Relaxed point defects in SnS (Cmcm)

Each is one defect in a periodic cell, named by the atoms that it adds and removes. Nearby atoms may have rearranged, and its site needn't be the most stable one. Unless it was free, the lattice is the bulk crystal's, which may come from another functional.

Ir in place of one Sn atom (IrS24Sn23, charge +1), loosely relaxed in r2SCAN+rVV10:
48
Lattice="0 -11.5654 0 -6.0933 -5.7827 8.126 -6.0933 -5.7827 -8.126" pbc="T T T"
Ir -6.127 -15.459 -7.112
S -6.165 -13.198 -7.112
S -7.82 -15.477 -5.423
S -4.429 -15.493 -5.393
Sn -5.828 -7.205 -5.056
Sn -7.917 -12.92 -5.042
S -6.182 -9.785 -4.96
Sn -6.333 -15.958 -3.195
Sn -8.289 -10.162 -3.193
Sn -4.378 -10.228 -3.053
S -8.177 -19.196 -2.97
S -6.09 -13.403 -3.045
S -4.011 -7.69 -3.034
Sn -2.202 -4.386 -2.905
Sn -1.819 -7.138 -1.056
Sn -9.901 -18.732 -0.995
S -8.209 -15.544 -0.968
Sn -7.816 -12.985 -1.013
Sn -3.783 -12.977 -0.996
S -6.109 -9.778 -0.995
Sn -5.817 -7.213 -1.019
S -4.089 -3.972 -1.02
S -10.521 -21.28 -0.705
S -1.724 -9.694 -0.677
S -8.14 -19.23 1.011
Sn -6.396 -16.01 1.01
Sn -10.228 -15.914 1.015
S -10.228 -13.369 1.012
S -6.049 -13.448 1.012
Sn -8.435 -10.224 1.015
Sn -4.243 -10.183 1.012
S -4.037 -7.613 1.012
Sn -2.383 -4.407 1.012
S -1.965 -1.88 1.012
Sn -9.901 -18.732 3.029
S -8.206 -15.545 2.995
Sn -7.816 -12.986 3.044
Sn -3.78 -12.974 3.032
S -6.109 -9.778 3.025
Sn -5.822 -7.213 3.048
S -4.088 -3.969 3.05
S -8.176 -19.202 4.997
S -6.087 -13.404 5.066
Sn -4.381 -10.227 5.082
S -4.018 -7.688 5.057
Sn -6.318 -15.958 5.222
S -6.184 -9.79 6.989
Sn -5.843 -7.211 7.093

Ir in place of one Sn atom (IrS24Sn23, charge -1), loosely relaxed in r2SCAN+rVV10:
48
Lattice="0 -11.5654 0 -6.0933 -5.7827 8.126 -6.0933 -5.7827 -8.126" pbc="T T T"
Ir -6.095 -15.676 -7.107
S -6.052 -13.237 -7.107
Sn -5.929 -6.436 -5.55
S -7.827 -15.567 -5.413
S -4.331 -15.584 -5.381
Sn -7.894 -12.991 -5.066
S -6.211 -9.873 -4.984
Sn -8.246 -10.175 -3.216
Sn -4.393 -10.243 -3.134
S -8.202 -19.22 -2.957
Sn -6.369 -15.938 -2.97
S -6.068 -13.388 -3.02
S -3.85 -7.772 -2.872
Sn -3.809 -12.991 -1.083
Sn -5.734 -7.248 -1.083
S -8.2 -15.537 -1.002
Sn -7.919 -12.969 -1.021
S -6.102 -9.788 -1.013
Sn -1.789 -7.208 -1.036
S -4.091 -3.996 -1.011
Sn -9.948 -18.767 -0.948
S -10.427 -21.367 -0.705
S -1.731 -9.784 -0.68
S -8.129 -19.218 1.016
Sn -6.454 -16.006 1.011
Sn -10.648 -15.949 1.003
S -6.121 -13.452 1.013
S -10.168 -13.409 1.017
Sn -8.351 -10.205 1.009
Sn -4.197 -10.226 1.008
S -4.033 -7.657 1.017
Sn -2.315 -4.45 1.005
S -1.959 -1.892 1.008
Sn -9.95 -18.758 2.976
S -8.191 -15.54 3.043
Sn -7.915 -12.971 3.05
S -6.104 -9.792 3.05
S -4.087 -3.997 3.039
Sn -3.801 -12.992 3.118
Sn -5.736 -7.25 3.117
S -3.853 -7.781 4.9
S -8.205 -19.215 4.987
Sn -6.351 -15.948 4.99
S -6.061 -13.395 5.048
Sn -4.397 -10.253 5.149
Sn -8.259 -10.167 5.226
S -6.209 -9.89 7.009
Sn -5.953 -6.44 7.593

Ir in place of one Sn atom (IrS24Sn23, atomic moments summing to 0.7 μB), loosely relaxed in r2SCAN+rVV10:
48
Lattice="0 -11.5654 0 -6.0933 -5.7827 8.126 -6.0933 -5.7827 -8.126" pbc="T T T"
Ir -6.113 -15.546 -7.112
S -6.122 -13.114 -7.112
S -7.809 -15.493 -5.42
S -4.412 -15.519 -5.378
Sn -5.879 -7.117 -5.174
Sn -3.845 -12.978 -5.123
Sn -7.901 -12.934 -5.094
S -6.161 -9.752 -4.977
Sn -6.338 -15.965 -3.205
Sn -8.264 -10.164 -3.208
Sn -4.35 -10.174 -3.083
S -8.179 -19.192 -2.962
S -6.072 -13.409 -3.031
S -3.997 -7.649 -3.018
Sn -2.178 -4.386 -2.892
Sn -9.938 -18.758 -0.965
S -8.213 -15.522 -0.982
Sn -7.826 -12.969 -1.031
Sn -3.8 -12.965 -1.047
S -6.1 -9.775 -0.998
Sn -5.804 -7.215 -1.043
Sn -1.801 -7.15 -0.998
S -4.071 -3.957 -1.004
S -10.505 -21.303 -0.717
S -1.714 -9.709 -0.685
S -8.149 -19.225 1.012
Sn -10.301 -15.969 1.013
Sn -6.416 -15.993 1.011
S -10.224 -13.406 1.014
S -6.062 -13.435 1.011
Sn -8.442 -10.218 1.015
Sn -4.23 -10.174 1.011
S -4.017 -7.605 1.011
Sn -2.363 -4.418 1.013
S -1.931 -1.877 1.01
S -8.21 -15.524 3.01
S -6.098 -9.774 3.025
S -4.07 -3.955 3.033
Sn -7.827 -12.971 3.062
Sn -3.797 -12.963 3.088
Sn -5.807 -7.213 3.076
S -8.178 -19.197 4.992
S -3.997 -7.65 5.034
S -6.068 -13.407 5.051
Sn -4.357 -10.172 5.112
Sn -6.32 -15.964 5.232
S -6.165 -9.754 7.005
Sn -5.895 -7.12 7.219

Ir in place of one Sn atom (IrS24Sn23, charge +1), loosely relaxed in HSE06:
48
Lattice="0 -11.5654 0 -6.0933 -5.7827 8.126 -6.0933 -5.7827 -8.126" pbc="T T T"
Ir -6.113 -15.442 -7.111
S -6.163 -13.192 -7.111
S -7.793 -15.461 -5.445
S -4.444 -15.482 -5.398
Sn -7.908 -12.925 -5.055
Sn -5.828 -7.223 -5.059
S -6.184 -9.791 -4.96
Sn -6.335 -15.95 -3.212
Sn -8.283 -10.155 -3.203
S -8.179 -19.2 -2.963
S -6.093 -13.407 -3.043
Sn -4.393 -10.222 -3.05
S -4.019 -7.695 -3.042
Sn -2.194 -4.379 -2.894
Sn -9.902 -18.734 -0.989
S -8.208 -15.545 -0.97
Sn -7.816 -12.995 -1.012
Sn -3.776 -12.993 -0.998
S -6.108 -9.771 -0.992
Sn -5.813 -7.216 -1.019
Sn -1.809 -7.142 -1.04
S -4.082 -3.978 -1.022
S -10.539 -21.266 -0.698
S -1.7 -9.677 -0.655
S -8.142 -19.23 1.012
Sn -6.404 -15.994 1.012
Sn -10.207 -15.899 1.016
S -10.23 -13.37 1.012
S -6.046 -13.45 1.01
Sn -8.464 -10.213 1.014
Sn -4.26 -10.171 1.013
S -4.034 -7.609 1.012
Sn -2.389 -4.411 1.014
S -1.97 -1.897 1.01
Sn -9.904 -18.736 3.024
S -8.205 -15.548 2.997
Sn -7.814 -12.998 3.042
Sn -3.773 -12.992 3.033
S -6.111 -9.772 3.018
Sn -5.816 -7.218 3.05
S -4.081 -3.977 3.053
S -8.178 -19.206 4.99
S -6.088 -13.408 5.065
Sn -4.398 -10.22 5.076
S -4.025 -7.693 5.063
Sn -6.323 -15.95 5.239
S -6.185 -9.796 6.99
Sn -5.841 -7.228 7.093

Ir in place of one Sn atom (IrS24Sn23, atomic moments summing to 0.7 μB), loosely relaxed in HSE06:
48
Lattice="0 -11.5654 0 -6.0933 -5.7827 8.126 -6.0933 -5.7827 -8.126" pbc="T T T"
Ir -6.099 -15.492 -7.112
S -6.127 -13.044 -7.113
S -7.795 -15.467 -5.434
S -4.422 -15.514 -5.384
Sn -7.874 -12.932 -5.119
Sn -5.848 -7.155 -5.139
S -6.177 -9.765 -4.982
Sn -6.354 -15.949 -3.223
Sn -8.286 -10.173 -3.22
Sn -4.378 -10.188 -3.077
S -4.028 -7.663 -3.056
S -8.175 -19.209 -2.97
S -6.076 -13.407 -3.04
Sn -2.199 -4.397 -2.88
Sn -9.924 -18.776 -0.973
S -8.212 -15.525 -0.984
Sn -7.815 -12.987 -1.028
Sn -3.776 -12.985 -1.031
S -6.091 -9.776 -0.997
Sn -5.806 -7.223 -1.045
Sn -1.777 -7.147 -0.976
S -4.084 -3.965 -1.021
S -10.517 -21.298 -0.716
S -1.699 -9.682 -0.667
S -8.141 -19.241 1.01
Sn -10.312 -15.969 1.016
Sn -6.439 -15.99 1.01
S -10.226 -13.417 1.009
S -6.056 -13.45 1.008
Sn -8.481 -10.223 1.013
Sn -4.236 -10.167 1.013
S -4.024 -7.605 1.011
Sn -2.386 -4.419 1.012
S -1.965 -1.904 1.009
Sn -9.926 -18.779 3.008
S -8.21 -15.528 3.007
S -6.095 -9.775 3.02
S -4.082 -3.963 3.049
Sn -7.816 -12.99 3.056
Sn -3.776 -12.982 3.065
Sn -5.809 -7.223 3.075
S -8.174 -19.216 4.994
S -6.073 -13.406 5.058
Sn -4.386 -10.188 5.102
S -4.033 -7.663 5.073
Sn -6.338 -15.948 5.252
S -6.18 -9.769 7.009
Sn -5.865 -7.161 7.172

Ir in place of one Sn atom (IrS24Sn23, charge -1), loosely relaxed in HSE06:
48
Lattice="0 -11.5654 0 -6.0933 -5.7827 8.126 -6.0933 -5.7827 -8.126" pbc="T T T"
Ir -6.08 -15.655 -7.108
S -6.06 -13.244 -7.108
Sn -5.927 -6.438 -5.551
S -7.786 -15.56 -5.435
S -4.35 -15.583 -5.394
Sn -7.884 -13 -5.073
S -6.214 -9.88 -4.992
Sn -8.246 -10.172 -3.225
Sn -4.412 -10.239 -3.137
Sn -6.378 -15.926 -2.976
S -6.067 -13.382 -3.017
S -8.213 -19.227 -2.945
S -3.851 -7.784 -2.871
Sn -2.164 -4.384 -2.887
Sn -3.794 -12.999 -1.091
Sn -5.723 -7.255 -1.082
S -8.199 -15.528 -1.008
Sn -7.909 -12.974 -1.018
S -6.099 -9.784 -1.009
Sn -1.782 -7.216 -1.029
S -4.084 -3.995 -1.005
Sn -9.952 -18.777 -0.943
S -10.444 -21.366 -0.693
S -1.693 -9.776 -0.659
S -8.134 -19.229 1.016
Sn -10.663 -15.956 1.003
Sn -6.463 -15.997 1.011
S -6.122 -13.457 1.012
S -10.182 -13.409 1.015
Sn -8.38 -10.206 1.01
Sn -4.196 -10.208 1.009
S -4.025 -7.653 1.017
Sn -2.324 -4.443 1.007
S -1.954 -1.891 1.009
Sn -9.955 -18.771 2.973
S -8.191 -15.531 3.048
Sn -7.906 -12.976 3.047
S -6.103 -9.788 3.046
S -4.08 -3.996 3.035
Sn -3.787 -13 3.125
Sn -5.726 -7.259 3.114
S -3.854 -7.79 4.897
S -8.214 -19.222 4.976
Sn -6.359 -15.932 4.997
S -6.06 -13.385 5.045
Sn -4.415 -10.246 5.153
S -6.214 -9.894 7.015
Sn -5.95 -6.441 7.593
